Relaxed point defects in GeS2 (I-42d)

Each is one defect in a periodic cell, named by the atoms that it adds and removes. Nearby atoms may have rearranged, and its site needn't be the most stable one. Unless it was free, the lattice is the bulk crystal's, which may come from another functional.

One interstitial Pd atom (Ge16PdS32, charge +2), loosely relaxed in r2SCAN:
49
Lattice="-11.3525 0 0 0 -11.3525 0 -5.6762 -5.6762 9.018" pbc="T T T"
Ge -5.675 -11.437 0.14
Pd -2.841 -2.69 0.837
S -9.955 -9.955 1.087
S -1.219 -7.108 1.114
S -9.975 -4.252 1.104
S -4.344 -9.997 1.173
S -6.953 -7.095 1.161
S -7.108 -1.452 1.153
S -4.551 -4.256 1.32
S -1.125 -1.18 1.254
Ge -11.268 -8.533 2.23
Ge -11.217 -2.817 2.215
Ge -5.632 -8.532 2.274
Ge -5.902 -2.8 2.431
S -1.868 -3.844 2.705
S -12.685 -9.836 3.347
S -7.033 -9.858 3.389
S -9.84 -7.242 3.353
S -4.188 -7.228 3.357
S -7.207 -4.236 3.488
S -9.989 -12.985 3.601
S -4.526 -12.812 3.567
Ge -2.977 -14.111 4.477
Ge -8.479 -8.579 4.498
Ge -14.099 -8.524 4.46
Ge -8.576 -2.973 4.696
S -12.88 -12.822 5.543
S -9.798 -9.986 5.626
S -4.075 -9.926 5.588
S -12.77 -7.1 5.562
S -4.07 -4.334 5.583
S -7.234 -12.883 5.735
S -7.172 -7.2 5.68
S -9.89 -4.438 5.768
Ge -14.16 -11.373 6.698
Ge -14.069 -5.719 6.707
Ge -8.493 -11.368 6.776
Ge -8.457 -5.799 6.811
S -7.096 -15.713 7.826
S -12.719 -10.069 7.801
S -7.009 -10.061 7.841
S -15.573 -6.989 7.782
S -12.637 -15.819 7.881
S -15.537 -12.672 7.874
S -9.843 -12.652 8.002
S -9.777 -7.155 8.145
Ge -16.902 -5.567 8.837
Ge -16.961 -11.378 8.993
Ge -11.39 -11.402 8.957

One interstitial Pd atom (Ge16PdS32, charge +4), relaxed in r2SCAN:
49
Lattice="-11.3525 0 0 0 -11.3525 0 -5.6762 -5.6762 9.018" pbc="T T T"
S -1.027 -7.258 0.919
S -4.633 -4.076 0.888
S -9.937 -9.913 1.096
S -4.43 -9.879 1.091
S -7.167 -7.064 1.076
S -9.852 -4.255 1.056
S -7.077 -1.409 1.058
S -1.244 -1.439 1.058
Pd -2.832 -5.667 1.233
Ge -5.731 -8.421 2.13
Ge -11.297 -2.894 2.1
Ge -11.183 -8.641 2.394
Ge -5.827 -2.671 2.362
S -12.897 -4.327 3.048
S -4.124 -6.994 3.067
S -4.2 -12.848 3.253
S -12.814 -9.817 3.281
S -10.033 -12.966 3.405
S -6.971 -9.706 3.446
S -9.924 -7.209 3.506
S -7.077 -4.103 3.48
Ge -14.11 -8.391 4.385
Ge -2.919 -2.933 4.362
Ge -8.58 -14.203 4.562
Ge -8.439 -8.468 4.597
S -12.878 -12.867 5.387
S -4.156 -9.829 5.394
S -12.837 -7.016 5.547
S -4.186 -4.3 5.537
S -7.23 -12.768 5.694
S -9.796 -9.923 5.704
S -9.838 -4.24 5.732
S -7.168 -7.105 5.776
Ge -14.196 -11.35 6.397
Ge -14.182 -5.646 6.708
Ge -8.518 -11.352 6.76
Ge -8.492 -5.643 6.846
S -15.656 -12.616 7.533
S -12.735 -10.089 7.53
S -12.788 -15.672 7.823
S -15.557 -6.972 7.845
S -7.034 -15.69 7.918
S -9.931 -6.936 7.949
S -9.646 -12.513 8.449
S -7.374 -10.192 8.452
Ge -16.746 -11.357 8.946
Ge -11.623 -11.338 8.938
Ge -11.411 -16.981 8.975
Ge -16.956 -5.666 8.979

One interstitial Pd atom (Ge16PdS32), relaxed in r2SCAN:
49
Lattice="-11.3525 0 0 0 -11.3525 0 -5.6762 -5.6762 9.018" pbc="T T T"
Ge -5.622 -5.638 0.024
Ge -0.052 -0.036 0.02
S -4.321 -9.971 1.084
S -10.106 -9.93 1.101
S -6.923 -7.115 1.081
S -1.349 -7.065 1.066
S -10.127 -4.21 1.134
S -6.906 -1.472 1.122
S -1.384 -1.397 1.243
S -4.294 -4.296 1.271
Ge -5.639 -8.552 2.201
Ge -11.383 -8.469 2.201
Ge -11.408 -2.837 2.335
Ge -5.628 -2.835 2.333
S -7.097 -9.84 3.288
S -9.922 -7.18 3.281
S -9.948 -12.882 3.394
S -12.757 -9.777 3.373
S -4.257 -7.238 3.365
S -7.101 -4.142 3.387
S -4.244 -12.875 3.492
S -12.775 -4.153 3.5
Ge -8.515 -8.514 4.389
Ge -14.189 -8.509 4.515
Ge -8.519 -2.837 4.505
Ge -14.19 -14.189 4.616
S -9.824 -9.928 5.51
S -7.202 -7.102 5.51
S -7.202 -12.766 5.606
S -4.102 -9.953 5.649
S -9.823 -4.259 5.626
S -12.861 -12.784 5.727
S -12.92 -7.093 5.673
S -4.164 -4.259 5.713
Ge -8.507 -11.298 6.673
Ge -8.512 -5.723 6.674
Ge -14.141 -11.323 6.821
Ge -14.232 -5.701 6.825
S -7.049 -9.968 7.744
S -9.949 -7.05 7.77
S -12.79 -15.759 7.934
S -7.137 -15.795 7.874
S -15.576 -12.614 7.94
S -9.867 -12.576 7.887
S -12.72 -9.999 7.931
S -15.643 -7.026 7.941
Ge -5.708 -11.308 8.985
Pd -8.529 -8.543 8.998
Ge -11.316 -5.715 8.99

One interstitial Pd atom (Ge16PdS32, charge +1, atomic moments summing to 0.8 μB), relaxed in r2SCAN:
49
Lattice="-11.3525 0 0 0 -11.3525 0 -5.6762 -5.6762 9.018" pbc="T T T"
Ge -5.712 -11.315 0.031
Ge -11.317 -5.712 0.046
S -10.047 -9.938 1.14
S -4.375 -9.936 1.143
S -6.98 -7.099 1.125
S -1.311 -7.102 1.139
S -4.39 -4.294 1.149
S -10.042 -4.239 1.124
S -6.979 -1.445 1.112
S -1.288 -1.387 1.144
Ge -11.359 -8.523 2.267
Ge -5.672 -8.503 2.265
Ge -11.334 -2.854 2.289
Ge -5.682 -2.81 2.293
S -9.922 -12.875 3.379
S -4.231 -12.872 3.378
S -12.77 -9.821 3.395
S -7.091 -9.82 3.373
S -9.932 -7.209 3.369
S -4.249 -7.203 3.383
S -12.773 -4.14 3.39
S -7.074 -4.147 3.401
Ge -14.187 -14.186 4.528
Ge -8.514 -8.515 4.483
Ge -2.844 -8.515 4.513
Ge -8.511 -2.837 4.502
S -12.883 -12.772 5.649
S -7.197 -12.772 5.619
S -9.822 -9.926 5.625
S -4.152 -9.938 5.632
S -12.887 -7.105 5.642
S -7.206 -7.113 5.632
S -9.826 -4.264 5.608
S -4.144 -4.261 5.629
Ge -8.533 -11.371 6.717
Ge -8.493 -5.658 6.716
Ge -14.198 -11.349 6.754
Ge -14.187 -5.675 6.751
S -12.78 -15.711 7.884
S -7.113 -15.717 7.888
S -15.594 -12.664 7.9
S -9.903 -12.659 7.899
S -7.05 -10.074 7.861
S -12.767 -10.044 7.868
S -15.61 -6.975 7.879
S -9.968 -6.954 7.859
Ge -17.002 -16.992 8.979
Ge -11.381 -11.382 8.972
Pd -8.506 -8.524 8.996

One interstitial Pd atom (Ge16PdS32, charge +3, atomic moments summing to 0.8 μB), relaxed in r2SCAN:
49
Lattice="-11.3525 0 0 0 -11.3525 0 -5.6762 -5.6762 9.018" pbc="T T T"
Ge -11.278 -5.653 0.042
Ge -5.712 -0.095 0.114
Pd -2.844 -2.746 0.943
S -9.949 -9.975 1.123
S -4.391 -10.001 1.147
S -7.012 -7.107 1.121
S -1.223 -7.091 1.121
S -9.896 -4.257 1.136
S -7.143 -1.477 1.132
S -4.583 -4.367 1.315
S -1.073 -1.229 1.303
Ge -11.274 -8.527 2.235
Ge -5.687 -8.537 2.247
Ge -11.131 -2.838 2.265
Ge -5.918 -2.844 2.351
S -1.758 -3.95 2.764
S -4.201 -12.912 3.12
S -12.717 -9.824 3.323
S -4.241 -7.227 3.32
S -7.076 -9.854 3.384
S -9.863 -7.228 3.368
S -9.944 -12.952 3.635
S -7.099 -4.179 3.627
Ge -2.798 -8.52 4.422
Ge -8.49 -8.554 4.508
Ge -2.885 -2.82 4.479
Ge -8.536 -14.262 4.771
S -12.872 -12.813 5.545
S -4.119 -9.942 5.538
S -12.821 -7.079 5.509
S -4.101 -4.293 5.569
S -9.815 -9.945 5.655
S -7.161 -7.189 5.688
S -7.192 -12.792 5.793
S -9.857 -4.405 5.801
Ge -14.195 -11.358 6.665
Ge -14.105 -5.72 6.686
Ge -8.518 -11.308 6.819
Ge -8.443 -5.802 6.835
S -15.627 -12.621 7.826
S -12.729 -10.079 7.76
S -15.605 -6.989 7.759
S -12.664 -15.827 7.858
S -7.117 -15.72 7.899
S -9.839 -12.673 7.975
S -7.105 -9.954 8.02
S -9.783 -7.172 8.165
Ge -16.891 -16.916 8.856
Ge -11.432 -11.46 8.896
